Relaxed structures from a DFT study of these cases:
- the reaction O-H* + HfCp(NMe2)3 → O-Hf(C5H5)(NMe2)2* + HNMe2 (HfCp(NMe2)3 = (cyclopentadienyl)tris(dimethylamido)hafnium) at a full inhibitor layer of butanethiol (bound by BuSH + OH* → C4H9S* + H2O; 3.3 per nm²), less one molecule per cell, on amorphous HfO2 with 6.7 OH per nm²
- (cyclopentadienyl)tris(dimethylamido)hafnium adsorbed on a full inhibitor layer of butanethiol (bound by BuSH + OH* → C4H9S* + H2O; 3.3 per nm²), less one molecule per cell, on amorphous HfO2 with 6.7 OH per nm²
- the reaction [C4H9S]* + HfCp(NMe2)3 → NMe2* + [C4H9S]Hf(C5H5)(NMe2)2 (HfCp(NMe2)3 = (cyclopentadienyl)tris(dimethylamido)hafnium) at a full inhibitor layer of butanethiol (bound by BuSH + OH* → C4H9S* + H2O; 3.3 per nm²), less one molecule per cell, on amorphous HfO2 with 6.7 OH per nm²
- the reaction [C4H9S]* + HfCp(NMe2)3 → NMe2* + [C4H9S]Hf(C5H5)(NMe2)2 (HfCp(NMe2)3 = (cyclopentadienyl)tris(dimethylamido)hafnium) at a full inhibitor layer of butanethiol (bound by BuSH + OH* → C4H9S* + H2O; 3.3 per nm²) on amorphous HfO2 with 6.7 OH per nm²
- (cyclopentadienyl)tris(dimethylamido)hafnium adsorbed on a full inhibitor layer of butanethiol (bound by BuSH + OH* → C4H9S* + H2O; 3.3 per nm²) on amorphous HfO2 with 6.7 OH per nm²
- the reaction O-H* + HfCp(NMe2)3 → O-Hf(C5H5)(NMe2)2* + HNMe2 (HfCp(NMe2)3 = (cyclopentadienyl)tris(dimethylamido)hafnium) at a full inhibitor layer of butanethiol (bound by BuSH + OH* → C4H9S* + H2O; 3.3 per nm²) on amorphous HfO2 with 6.7 OH per nm²

They can include metastable forms and reference structures, such as a clean host or a free molecule. Learned potentials proposed many of the starting structures, and made any amorphous part.

A slab (C27H69Hf29N3O59S4), relaxed in r2SCAN+rVV10 with the first 49 atoms held:
191
Lattice="11.0452 0 0 -0.3012 10.8186 0 0 0 35" pbc="T T F"
H 3.936 6.808 6
O 4.147 7.473 6.655
H 0.503 1.544 7.021
H 2.618 3.776 7.005
O 1.034 0.885 7.479
O 1.971 3.436 7.627
H 6.892 8.544 7.691
O 1.544 9.102 7.869
O 9.528 8.735 8.066
Hf 3.057 7.979 8.209
H 4.377 10.627 8.22
O 2.018 6.307 8.3
O 4.565 9.685 8.311
O 6.901 8.257 8.61
Hf -0.088 9.996 8.559
O 10.165 4.413 8.75
Hf 2.333 1.742 8.914
O 4.261 1.958 8.916
Hf 1.026 4.792 8.981
H 6.879 6.044 8.958
O 9.872 0.572 9.287
O 6.962 5.309 9.578
O 7.571 2.533 9.751
Hf 8.725 8.243 9.782
O 1.72 0.124 9.932
Hf 5.617 9.168 10.042
O 1.548 3.061 10.13
Hf 8.717 4.309 10.109
O 3.958 7.954 10.117
Hf 5.618 2.347 10.356
O 9.403 6.454 10.389
O 10.53 9.066 10.431
O 5.564 0.263 10.567
Hf 8.797 1.012 10.78
O 7.66 9.826 10.836
O 0.983 5.385 10.872
O 5.046 4.194 10.951
O 6.887 7.56 10.973
O 9.74 2.813 11.216
Hf 6.206 5.764 11.69
O 1.466 8.172 11.661
Hf 0.733 10.249 11.7
Hf -0.152 6.857 11.828
Hf 0.517 3.438 11.92
O 7.726 4.499 11.956
O 4.279 2.079 12.061
O 6.846 1.814 12.203
Hf 3.387 7.977 12.179
O 5.192 9.052 12.168
O 9.963 0.206 12.267
O 1.003 1.51 12.364
O 4.173 6.15 12.356
O 10.294 5.034 12.602
O 2.788 10.187 12.585
Hf 5.153 0.328 12.686
Hf 7.388 8.714 12.726
Hf 4.021 3.966 12.789
O 9.386 8.11 12.791
O 2.049 4.165 13.229
O 6.794 6.869 13.407
O 6.685 10.443 13.488
Hf 7.362 3.171 13.608
O 5.775 4.413 13.582
O 0.403 9.903 13.711
O 0.357 6.869 13.936
Hf 10.786 1.089 14.009
O 8.837 1.795 14.306
O -0.015 3.16 14.284
O 3.004 8.08 14.268
O 4.378 0.159 14.63
O 3.829 2.863 14.576
Hf 10.268 5.137 14.588
O 8.281 4.735 14.735
Hf 2.193 10.087 14.731
Hf 10.102 8.58 14.76
O 6.401 1.803 14.897
O 7.852 8.681 14.901
Hf 7.881 0.212 15.123
O 1.592 1.199 15.064
Hf 1.955 3.389 15.201
Hf 7.4 6.562 15.225
Hf 1.89 6.847 15.445
O 9.57 10.52 15.35
O 9.411 6.807 15.63
H 5.044 7.579 15.568
O 3.253 5.281 15.714
O 0.86 8.617 15.84
O 0.783 5.065 15.867
Hf 4.646 1.684 15.955
O 5.605 7.024 16.133
H 8.649 2.82 16.776
S 6.014 3.979 16.869
O 2.973 2.718 16.971
O 2.875 7.331 17.249
S 3.041 10.455 17.232
H 0.976 0.069 17.265
S 6.689 0.459 17.334
H 0.116 2.381 17.391
H 8.974 4.439 17.358
Hf 4.229 5.736 17.461
H 2.928 8.283 17.482
H 3.048 3.331 17.731
C 8.616 3.449 17.671
H 5.65 9.049 17.866
C 1.759 0.107 18.024
H 0.197 4.035 18.02
H 7.645 7.54 17.977
C 7.199 3.553 18.191
H 1.879 1.145 18.32
C -0.052 3.005 18.278
H 7.336 9.367 18.307
C 6.321 9.76 18.346
H 8.015 5.88 18.427
H 6.902 2.589 18.596
C 9.551 2.891 18.728
H 1.086 6.02 18.711
C 7.579 6.812 18.793
H 9.286 1.847 18.929
O 3.341 4.81 18.916
H 1.077 8.997 18.871
H 0.648 2.675 19.042
H 7.116 4.3 18.98
H 10.008 10.095 19.141
S 5.835 6.52 19.241
C 1.111 10.039 19.196
H 3.773 2.332 19.308
H 5.424 1.763 19.554
H 9.396 3.435 19.668
H 9.426 7.398 19.723
C 1.115 6.158 19.78
C 5.927 9.999 19.79
C -0.234 10.406 19.821
H 4.929 10.445 19.835
H -0.017 0.674 19.909
H 5.296 4.13 19.883
C 4.568 2.231 20.043
C 8.372 7.297 20.009
H 2.544 7.851 20.013
H 1.899 10.11 19.956
H 7.276 1.022 20.207
H 5.834 9.006 20.241
H 8.022 8.296 20.288
H 1.981 1.997 20.431
H 7.937 10.408 20.41
H 10.864 4.523 20.537
C 1.907 7.11 20.468
N 4.911 3.533 20.618
C 6.935 10.815 20.583
C 0.452 5.372 20.736
H 4.227 1.573 20.843
Hf 2.995 4.923 21.003
H 8.792 5.45 21.038
H 10.735 8.683 21.127
H 6.82 2.831 21.222
C 8.24 6.378 21.222
C 10.632 9.766 21.189
H 7.188 6.101 21.318
H 4.35 7.793 21.382
C 1.718 2.11 21.484
H 0.615 2.163 21.545
C 5.956 3.364 21.632
H 9.657 9.99 21.627
C 1.664 6.95 21.855
H 0.352 10.122 21.883
H 2.014 1.176 21.99
H 6.269 4.341 21.985
C 0.781 5.875 22.02
N 2.342 3.264 22.078
C 6.63 10.806 22.074
H 5.92 0.353 22.271
N 4.293 5.903 22.308
C 4.655 7.3 22.303
H 5.745 7.429 22.387
H 5.558 2.786 22.466
C 8.701 7.012 22.526
H 9.754 7.29 22.496
H 6.69 9.79 22.472
H 7.628 0.612 22.637
H 2.098 7.537 22.647
H 8.122 7.916 22.738
H 0.42 5.491 22.96
H 4.206 7.844 23.154
H 8.56 6.326 23.365
H 0.81 3.32 23.545
C 1.909 3.358 23.457
C 4.619 5.352 23.609
H 4.413 4.284 23.662
H 2.246 4.281 23.929
H 5.685 5.495 23.851
H 2.305 2.519 24.051
H 4.049 5.848 24.415

A slab (C25H62Hf29N2O59S4), relaxed in r2SCAN+rVV10 with the first 49 atoms held:
181
Lattice="11.0452 0 0 -0.3012 10.8186 0 0 0 35" pbc="T T F"
H 3.936 6.808 6
O 4.147 7.473 6.655
H 0.503 1.544 7.021
H 2.618 3.776 7.005
O 1.034 0.885 7.479
O 1.971 3.436 7.627
H 6.892 8.544 7.691
O 1.544 9.102 7.869
O 9.528 8.735 8.066
Hf 3.057 7.979 8.209
H 4.377 10.627 8.22
O 2.018 6.307 8.3
O 4.565 9.685 8.311
O 6.901 8.257 8.61
Hf -0.088 9.996 8.559
O 10.165 4.413 8.75
Hf 2.333 1.742 8.914
O 4.261 1.958 8.916
Hf 1.026 4.792 8.981
H 6.879 6.044 8.958
O 9.872 0.572 9.287
O 6.962 5.309 9.578
O 7.571 2.533 9.751
Hf 8.725 8.243 9.782
O 1.72 0.124 9.932
Hf 5.617 9.168 10.042
O 1.548 3.061 10.13
Hf 8.717 4.309 10.109
O 3.958 7.954 10.117
Hf 5.618 2.347 10.356
O 9.403 6.454 10.389
O 10.53 9.066 10.431
O 5.564 0.263 10.567
Hf 8.797 1.012 10.78
O 7.66 9.826 10.836
O 0.983 5.385 10.872
O 5.046 4.194 10.951
O 6.887 7.56 10.973
O 9.74 2.813 11.216
Hf 6.206 5.764 11.69
O 1.466 8.172 11.661
Hf 0.733 10.249 11.7
Hf -0.152 6.857 11.828
Hf 0.517 3.438 11.92
O 7.726 4.499 11.956
O 4.279 2.079 12.061
O 6.846 1.814 12.203
Hf 3.387 7.977 12.179
O 5.192 9.052 12.168
O 9.959 0.209 12.27
O 1.003 1.508 12.366
O 4.175 6.153 12.358
O 10.298 5.032 12.597
O 2.786 10.183 12.588
Hf 5.16 0.331 12.683
Hf 7.385 8.711 12.737
Hf 4.02 3.969 12.788
O 9.387 8.116 12.785
O 2.046 4.159 13.229
O 6.82 6.856 13.409
O 6.679 10.446 13.502
Hf 7.364 3.172 13.604
O 5.776 4.415 13.582
O 0.395 9.906 13.711
O 0.351 6.867 13.932
Hf 10.784 1.088 14.011
O 8.831 1.789 14.314
O -0.013 3.155 14.285
O 2.999 8.078 14.272
O 4.375 0.158 14.63
O 3.83 2.865 14.566
Hf 10.274 5.131 14.583
O 8.304 4.724 14.704
Hf 2.186 10.08 14.728
Hf 10.081 8.583 14.754
O 6.389 1.817 14.892
O 7.858 8.694 14.904
Hf 7.88 0.216 15.14
O 1.594 1.2 15.072
Hf 1.96 3.383 15.201
Hf 7.388 6.523 15.246
H 4.962 7.559 15.317
Hf 1.859 6.848 15.441
O 9.569 10.527 15.363
O 9.406 6.801 15.619
O 3.254 5.305 15.651
O 0.844 8.622 15.834
Hf 4.646 1.672 15.937
O 0.784 5.053 15.877
O 5.521 7.1 15.965
S 6.159 4.179 16.777
H 8.706 3.029 16.852
O 3.024 2.711 16.968
S 3.062 10.415 17.221
H 0.687 10.803 17.239
Hf 4.281 5.819 17.335
O 2.799 7.306 17.273
S 6.726 0.649 17.369
H 0.116 2.395 17.509
H 9.096 4.592 17.549
H 2.897 8.262 17.479
H 7.496 7.905 17.649
H 3.137 3.322 17.728
C 8.665 3.608 17.783
H 7.779 6.162 17.877
C 1.767 0.036 18.002
H 5.763 9.28 18.089
C 7.217 3.773 18.215
H 0.263 4.01 18.211
H 1.858 1.077 18.304
C -0.046 2.984 18.42
C 7.481 7.091 18.384
H 7.433 9.696 18.526
C 6.402 10.051 18.515
H 6.839 2.836 18.617
C 9.535 2.921 18.825
O 3.494 4.758 18.776
H 9.209 1.881 18.928
H 1.117 8.913 18.861
H 7.081 4.548 18.97
H 10.011 9.981 19.023
H 0.878 6.153 19.143
S 5.804 6.877 19.062
H 9.467 7.567 19.084
H 0.624 2.588 19.184
C 1.111 9.963 19.172
C 8.477 7.37 19.514
H 3.45 1.351 19.687
C -0.267 10.311 19.735
H 10.971 0.579 19.801
H 9.38 3.387 19.804
C 5.97 10.368 19.932
H 4.933 10.712 19.927
H 4.585 2.674 19.961
H 8.166 8.288 20.025
H 1.87 10.065 19.959
H 9.19 5.439 20.131
C 1.107 6.065 20.196
H 8.219 0.317 20.407
H 6.982 1.55 20.356
C 3.847 2.026 20.458
C 8.546 6.228 20.53
H 2.479 7.791 20.534
H 5.965 9.402 20.453
H 7.543 5.801 20.617
C 7.177 0.522 20.679
Hf 3.147 4.752 20.749
H 0.047 4.208 20.807
C 1.964 6.927 20.93
H 1.435 1.202 21.13
N 2.801 2.8 21.102
C 0.68 5.04 21.067
H 10.706 8.607 21.052
C 10.549 9.683 21.098
H 4.4 1.417 21.186
H 9.539 9.862 21.474
C 1.877 1.947 21.802
H 0.209 10.08 21.833
N 4.822 5.122 21.881
C 9.019 6.628 21.92
H 10.063 6.932 21.935
H 4.676 7.229 21.862
C 7.026 0.417 22.191
H 1.067 2.526 22.244
H 5.338 3.103 22.213
H 6.711 4.218 22.201
H 6.289 6.617 22.159
C 1.255 5.274 22.341
C 2.036 6.445 22.259
H 8.419 7.457 22.308
C 5.227 6.43 22.358
H 5.992 0.587 22.504
C 5.655 4.106 22.494
H 7.007 10.238 22.538
H 2.377 1.392 22.611
H 8.916 5.791 22.616
H 7.652 1.145 22.71
H 2.616 6.874 23.059
H 1.127 4.662 23.221
H 5.075 6.522 23.447
H 5.621 4.167 23.594

A slab (C16H46Hf28O59S4), relaxed in r2SCAN+rVV10 with the first 49 atoms held:
153
Lattice="11.0452 0 0 -0.3012 10.8186 0 0 0 30" pbc="T T F"
H 3.936 6.808 6
O 4.147 7.473 6.655
H 0.503 1.544 7.021
H 2.618 3.776 7.005
O 1.034 0.885 7.479
O 1.971 3.436 7.627
H 6.892 8.544 7.691
O 1.544 9.102 7.87
O 9.528 8.735 8.066
Hf 3.057 7.979 8.209
H 4.377 10.627 8.22
O 2.018 6.307 8.3
O 4.565 9.685 8.312
O 6.901 8.257 8.61
Hf -0.088 9.996 8.559
O 10.165 4.413 8.75
Hf 2.333 1.742 8.914
O 4.261 1.958 8.916
Hf 1.026 4.792 8.981
H 6.879 6.044 8.958
O 9.872 0.572 9.287
O 6.962 5.309 9.578
O 7.571 2.533 9.751
Hf 8.725 8.243 9.782
O 1.72 0.124 9.932
Hf 5.617 9.168 10.042
O 1.548 3.061 10.13
Hf 8.717 4.309 10.109
O 3.958 7.954 10.117
Hf 5.618 2.347 10.356
O 9.403 6.454 10.389
O 10.53 9.066 10.431
O 5.564 0.263 10.567
Hf 8.797 1.012 10.78
O 7.66 9.826 10.836
O 0.983 5.385 10.872
O 5.046 4.194 10.951
O 6.887 7.56 10.973
O 9.74 2.813 11.216
Hf 6.206 5.764 11.69
O 1.466 8.172 11.661
Hf 0.733 10.249 11.7
Hf -0.152 6.857 11.828
Hf 0.517 3.438 11.92
O 7.726 4.499 11.956
O 4.279 2.079 12.061
O 6.846 1.814 12.203
Hf 3.387 7.977 12.179
O 5.192 9.052 12.168
O 9.976 0.191 12.26
O 1.012 1.5 12.364
O 4.195 6.158 12.386
O 10.278 5.041 12.606
O 2.807 10.192 12.592
Hf 5.136 0.313 12.686
Hf 7.379 8.701 12.742
Hf 4.038 3.957 12.803
O 9.403 8.124 12.808
O 2.047 4.113 13.157
O 6.84 6.856 13.401
O 6.675 10.441 13.524
Hf 7.401 3.175 13.583
O 5.79 4.365 13.601
O 0.436 9.909 13.724
O 0.385 6.852 13.919
Hf 10.783 1.075 13.997
O -0.036 3.157 14.221
O 8.849 1.785 14.299
O 2.992 8.083 14.253
O 3.807 2.776 14.55
Hf 10.265 5.139 14.592
O 4.431 0.14 14.656
O 8.269 4.74 14.825
H 4.893 6.715 14.821
Hf 10.132 8.601 14.755
Hf 2.233 10.083 14.755
O 7.878 8.691 14.93
O 6.468 1.878 14.983
O 1.565 1.209 15.087
Hf 1.916 3.353 15.088
Hf 7.885 0.225 15.15
O 3.238 5.225 15.287
Hf 7.483 6.629 15.299
Hf 1.884 6.829 15.414
O 9.581 10.523 15.356
O 5.395 6.616 15.645
O 9.515 6.828 15.634
O 0.796 5.017 15.846
O 0.918 8.612 15.844
Hf 4.696 1.715 15.974
H 6.513 3.588 16.83
O 3.076 3.075 16.911
O 5.553 3.514 16.855
Hf 4.38 5.23 16.942
H 8.427 3.715 17.041
O 2.97 6.879 17.215
H 9.984 1.827 17.323
S 3.058 10.571 17.256
S 6.766 0.476 17.415
H 1.144 0.646 17.428
H 10.903 3.348 17.4
H 5.515 9.103 17.69
H 2.759 3.088 17.825
S 6.763 6.266 17.778
C 10.137 2.745 17.897
H 2.955 7.569 17.885
C 8.846 3.541 18.04
H 9.677 5.534 18.113
H 0.879 8.993 18.098
C 1.827 0.206 18.157
H 7.173 9.178 18.29
C 6.215 9.699 18.278
H 9.933 10.462 18.432
H 8.111 2.945 18.594
C 9.061 4.877 18.738
C 0.895 9.809 18.823
H 2.082 0.972 18.896
H 10.534 2.46 18.875
H 9.787 8.047 19.016
C 7.781 5.593 19.14
C 10.506 10.071 19.281
H 5.552 3.325 19.355
S 3.682 4.885 19.354
H 4.784 10.539 19.625
H 4.047 2.516 19.746
H 9.634 4.706 19.658
H 7.124 4.931 19.71
H 1.51 9.485 19.671
C 5.686 9.92 19.683
H 8.013 6.449 19.776
H 4.674 8.02 19.762
C 9.836 8.806 19.803
C 4.634 3.422 19.938
H 10.791 0.033 20.05
H 8.817 9.003 20.144
H 6.418 10.49 20.267
C 5.357 8.608 20.384
H 6.264 7.999 20.471
H 10.392 8.377 20.64
H 6.646 2.179 21.296
C 4.96 3.509 21.42
H 5.54 4.42 21.608
H 5.143 1.386 21.709
H 3.818 9.404 21.684
C 4.743 8.825 21.759
C 5.736 2.287 21.899
H 4.034 3.615 21.994
H 4.502 7.875 22.24
H 5.423 9.375 22.415
C 6.101 2.36 23.375
H 6.727 3.232 23.582
H 6.648 1.473 23.698
H 5.206 2.444 23.995

A slab (C27H69Hf29N3O59S4), relaxed in r2SCAN+rVV10 with the first 49 atoms held:
191
Lattice="11.0452 0 0 -0.3012 10.8186 0 0 0 35" pbc="T T F"
H 3.936 6.808 6
O 4.147 7.473 6.655
H 0.503 1.544 7.021
H 2.618 3.776 7.005
O 1.034 0.885 7.479
O 1.971 3.436 7.627
H 6.892 8.544 7.691
O 1.544 9.102 7.869
O 9.528 8.735 8.066
Hf 3.057 7.979 8.209
H 4.377 10.627 8.22
O 2.018 6.307 8.3
O 4.565 9.685 8.311
O 6.901 8.257 8.61
Hf -0.088 9.996 8.559
O 10.165 4.413 8.75
Hf 2.333 1.742 8.914
O 4.261 1.958 8.916
Hf 1.026 4.792 8.981
H 6.879 6.044 8.958
O 9.872 0.572 9.287
O 6.962 5.309 9.578
O 7.571 2.533 9.751
Hf 8.725 8.243 9.782
O 1.72 0.124 9.932
Hf 5.617 9.168 10.042
O 1.548 3.061 10.13
Hf 8.717 4.309 10.109
O 3.958 7.954 10.117
Hf 5.618 2.347 10.356
O 9.403 6.454 10.389
O 10.53 9.066 10.431
O 5.564 0.263 10.567
Hf 8.797 1.012 10.78
O 7.66 9.826 10.836
O 0.983 5.385 10.872
O 5.046 4.194 10.951
O 6.887 7.56 10.973
O 9.74 2.813 11.216
Hf 6.206 5.764 11.69
O 1.466 8.172 11.661
Hf 0.733 10.249 11.7
Hf -0.152 6.857 11.828
Hf 0.517 3.438 11.92
O 7.726 4.499 11.956
O 4.279 2.079 12.061
O 6.846 1.814 12.203
Hf 3.387 7.977 12.179
O 5.192 9.052 12.168
O 9.979 0.195 12.256
O 1.017 1.505 12.364
O 4.182 6.151 12.367
O 10.277 5.034 12.601
O 2.804 10.19 12.597
Hf 5.131 0.313 12.686
Hf 7.372 8.702 12.743
Hf 4.031 3.958 12.798
O 9.392 8.123 12.796
O 2.047 4.142 13.186
O 6.825 6.859 13.411
O 6.665 10.446 13.526
Hf 7.389 3.182 13.588
O 5.78 4.38 13.598
O 0.429 9.906 13.712
O 0.373 6.858 13.907
Hf 10.784 1.076 13.993
O -0.024 3.153 14.237
O 3.023 8.067 14.25
O 8.85 1.796 14.284
O 3.8 2.794 14.557
Hf 10.259 5.139 14.586
O 4.421 0.164 14.655
Hf 10.125 8.601 14.741
Hf 2.225 10.093 14.747
O 8.263 4.742 14.824
O 7.878 8.692 14.923
O 6.472 1.913 15.014
Hf 7.888 0.242 15.138
O 1.565 1.177 15.084
Hf 1.922 3.344 15.126
H 4.856 7.151 15.1
Hf 7.474 6.632 15.299
O 9.578 10.527 15.347
Hf 1.891 6.83 15.404
O 3.227 5.193 15.483
O 9.505 6.831 15.624
O 0.778 5.031 15.849
O 5.438 6.813 15.802
O 0.907 8.614 15.817
Hf 4.681 1.736 15.993
H 6.406 3.638 16.82
O 2.975 2.853 16.94
O 5.449 3.552 16.895
H 8.538 3.526 16.961
Hf 4.394 5.392 17.089
O 3.009 7.142 17.107
H 10.16 1.661 17.223
H -0.018 3.214 17.218
S 3.106 10.485 17.258
S 6.79 0.45 17.398
H 1.166 0.468 17.538
H 3.099 8.012 17.524
H 5.473 9.12 17.744
H 2.604 2.574 17.781
C 10.305 2.599 17.763
S 6.889 6.179 17.846
C 8.999 3.361 17.943
H 9.76 5.391 18.025
H 0.948 8.803 18.035
H 7.215 9.062 18.024
H 1.686 4.89 18.104
C 1.886 0.011 18.22
C 6.309 9.641 18.213
H 8.295 2.744 18.512
H 10.758 2.361 18.731
C 9.194 4.694 18.654
H 10.039 10.288 18.674
C 1.009 9.554 18.825
H 9.866 7.813 18.885
H 2.136 0.734 19.005
N 3.606 5.147 18.972
C 2.169 5.014 19.078
C 7.896 5.336 19.123
C 10.66 9.759 19.409
H 9.811 4.523 19.548
H 1.713 5.906 19.544
H 7.249 4.591 19.599
H 1.688 9.166 19.595
H 1.893 4.146 19.704
C 6.079 9.84 19.699
C 9.989 8.44 19.774
H 5.342 10.639 19.844
H 8.107 6.11 19.865
H 4.672 8.244 19.933
H 5.237 5.54 20.238
H 8.998 8.6 20.209
H 7.009 10.192 20.154
H 7.412 1.612 20.323
C 4.153 5.43 20.274
H 6.318 7.778 20.285
H 10.716 10.407 20.289
C 5.594 8.59 20.412
H 9.814 1.46 20.49
H 10.589 7.877 20.495
H 3.724 6.358 20.696
H 3.93 4.622 20.985
C 7.331 1.802 21.396
H 0.149 3.362 21.406
H 8.646 3.495 21.409
C 9.824 1.693 21.56
S 5.786 2.749 21.6
H 0.95 1.811 21.653
H 7.228 0.827 21.879
C 0.072 2.402 21.924
C 8.581 2.509 21.884
C 5.348 8.852 21.891
H 4.653 9.686 22.027
H 9.768 0.727 22.076
H 4.931 7.978 22.393
H 6.281 9.113 22.399
H 6.248 5.66 22.487
H 2.208 4.278 22.63
H 8.01 5.734 22.572
H 0.122 2.601 22.998
H 8.517 2.696 22.964
C 7.09 5.807 23.172
H 3.236 6.431 23.212
H 2.872 2.79 23.294
C 2.693 3.847 23.516
H 7.023 6.829 23.57
N 3.929 4.537 23.818
H 6.663 0.407 23.925
Hf 5.628 3.445 23.959
C 3.693 5.939 24.083
N 7.08 4.824 24.25
H 1.975 3.905 24.35
H 4.627 6.451 24.319
H 4.052 0.761 24.385
H 9.157 4.912 24.603
C 6.24 1.078 24.656
C 4.856 1.264 24.902
H 3.007 6.077 24.932
C 8.2 5.038 25.133
C 6.955 1.924 25.527
H 8.194 6.058 25.543
H 8.029 2.025 25.57
C 4.718 2.225 25.929
H 8.181 4.341 25.97
H 3.787 2.591 26.335
C 6.017 2.647 26.305
H 6.246 3.388 27.056

A slab (C14H43Hf28NO59S3), relaxed in r2SCAN+rVV10 with the first 49 atoms held:
148
Lattice="11.0452 0 0 -0.3012 10.8186 0 0 0 35" pbc="T T F"
H 3.936 6.808 6
O 4.147 7.473 6.655
H 0.503 1.544 7.021
H 2.618 3.776 7.005
O 1.034 0.885 7.479
O 1.971 3.436 7.627
H 6.892 8.544 7.691
O 1.544 9.102 7.869
O 9.528 8.735 8.066
Hf 3.057 7.979 8.209
H 4.377 10.627 8.22
O 2.018 6.307 8.3
O 4.565 9.685 8.311
O 6.901 8.257 8.61
Hf -0.088 9.996 8.559
O 10.165 4.413 8.75
Hf 2.333 1.742 8.914
O 4.261 1.958 8.916
Hf 1.026 4.792 8.981
H 6.879 6.044 8.958
O 9.872 0.572 9.287
O 6.962 5.309 9.578
O 7.571 2.533 9.751
Hf 8.725 8.243 9.782
O 1.72 0.124 9.932
Hf 5.617 9.168 10.042
O 1.548 3.061 10.13
Hf 8.717 4.309 10.109
O 3.958 7.954 10.117
Hf 5.618 2.347 10.356
O 9.403 6.454 10.389
O 10.53 9.066 10.431
O 5.564 0.263 10.567
Hf 8.797 1.012 10.78
O 7.66 9.826 10.836
O 0.983 5.385 10.872
O 5.046 4.194 10.951
O 6.887 7.56 10.973
O 9.74 2.813 11.216
Hf 6.206 5.764 11.69
O 1.466 8.172 11.661
Hf 0.733 10.249 11.7
Hf -0.152 6.857 11.828
Hf 0.517 3.438 11.92
O 7.726 4.499 11.956
O 4.279 2.079 12.061
O 6.846 1.814 12.203
Hf 3.387 7.977 12.179
O 5.192 9.052 12.168
O 9.967 0.191 12.262
O 1.005 1.5 12.36
O 4.182 6.154 12.366
O 10.279 5.032 12.608
O 2.803 10.186 12.593
Hf 5.132 0.317 12.684
Hf 7.38 8.714 12.737
Hf 4.022 3.96 12.798
O 9.399 8.121 12.797
O 2.039 4.136 13.188
O 6.843 6.865 13.395
O 6.661 10.447 13.543
Hf 7.379 3.185 13.595
O 5.774 4.389 13.603
O 0.423 9.898 13.712
O 0.39 6.847 13.908
Hf 10.775 1.073 13.994
O 8.837 1.796 14.288
O -0.028 3.143 14.258
O 3.033 8.06 14.257
O 3.796 2.78 14.531
O 4.419 0.164 14.648
Hf 10.274 5.125 14.592
Hf 10.126 8.607 14.743
Hf 2.225 10.09 14.74
O 8.27 4.747 14.818
O 7.893 8.697 14.915
O 6.462 1.928 15.039
H 4.878 7.298 15.024
O 1.575 1.163 15.059
Hf 1.933 3.318 15.147
Hf 7.871 0.259 15.159
Hf 7.496 6.653 15.277
Hf 1.884 6.826 15.405
O 9.569 10.534 15.354
O 3.264 5.2 15.453
O 9.518 6.83 15.619
O 5.449 6.958 15.734
O 0.909 8.596 15.822
O 0.806 5.032 15.858
Hf 4.632 1.723 15.998
O 5.399 3.612 16.843
H 6.361 3.624 16.767
O 2.887 2.697 16.943
H 8.518 3.631 16.945
Hf 4.466 5.502 16.981
H 10.069 1.728 17.214
O 3.022 7.111 17.161
S 3.075 10.433 17.228
H 1.149 0.459 17.419
S 6.737 0.493 17.429
H -0.036 3.226 17.379
H 3.125 8.024 17.484
H 3.066 3.383 17.649
H 5.562 9.088 17.675
C 10.21 2.625 17.822
S 6.886 6.283 17.82
C 8.928 3.439 17.944
C 1.843 0.031 18.144
H 9.76 5.437 18.058
H 0.901 8.812 18.108
C 6.207 9.713 18.293
H 7.184 9.229 18.35
H 8.177 2.849 18.481
H 9.974 10.327 18.486
H 1.65 5.659 18.58
N 3.548 4.75 18.723
C 9.154 4.759 18.67
H 10.564 2.3 18.803
C 0.932 9.634 18.826
H 2.097 0.818 18.858
H 9.787 7.904 18.971
C 7.878 5.451 19.117
H 5.23 3.597 19.273
C 2.291 5.18 19.318
C 10.553 9.897 19.312
H 9.74 4.562 19.578
H 7.214 4.743 19.616
H 4.543 8.038 19.647
H 4.71 10.532 19.585
C 4.31 3.99 19.708
H 1.748 4.318 19.732
H 1.564 9.311 19.662
C 5.604 9.906 19.673
H 8.107 6.247 19.827
C 9.873 8.621 19.793
H 3.729 3.133 20.083
H 2.45 5.891 20.143
H 10.557 10.649 20.109
H 8.866 8.817 20.173
C 5.223 8.577 20.318
H 6.31 10.449 20.312
H 6.113 7.944 20.412
H 4.572 4.608 20.58
H 10.445 8.143 20.593
H 3.653 9.358 21.587
C 4.562 8.759 21.677
H 4.288 7.8 22.12
H 5.228 9.273 22.374

A molecule (C13H26HfN2S), relaxed in r2SCAN+rVV10:
43
C13H26HfN2S
C -0.965 1.09 -4.298
C 0.088 0.182 -3.679
C 0.793 0.828 -2.494
C 1.84 -0.061 -1.841
S 1.17 -1.578 -1.035
H -1.738 1.344 -3.568
H -0.522 2.026 -4.646
H -1.454 0.616 -5.15
H 0.836 -0.088 -4.432
H -0.367 -0.758 -3.355
H 1.29 1.748 -2.83
H 0.055 1.132 -1.742
H 2.398 0.493 -1.086
H 2.551 -0.419 -2.59
Hf 0.106 -0.709 0.993
C -0.013 -3.185 1.54
C 1.115 -2.688 2.243
C 0.657 -1.774 3.211
C -0.759 -1.708 3.114
C -1.171 -2.596 2.096
H 0.015 -3.89 0.723
H 2.143 -2.944 2.038
H 1.268 -1.212 3.901
H -1.407 -1.097 3.726
H -2.187 -2.759 1.771
C 2.611 0.768 1.996
N 1.278 0.89 1.44
C 0.929 2.285 1.249
H 3.354 1.257 1.35
H 2.687 1.236 2.989
H 2.903 -0.28 2.091
H 1.642 2.78 0.574
H -0.064 2.378 0.809
H 0.944 2.841 2.198
C -2.351 0.894 1.396
N -1.626 0.149 0.385
C -2.435 -0.083 -0.79
H -1.729 1.063 2.283
H -2.649 1.885 1.025
H -3.264 0.372 1.722
H -1.873 -0.65 -1.532
H -2.748 0.866 -1.249
H -3.352 -0.643 -0.55
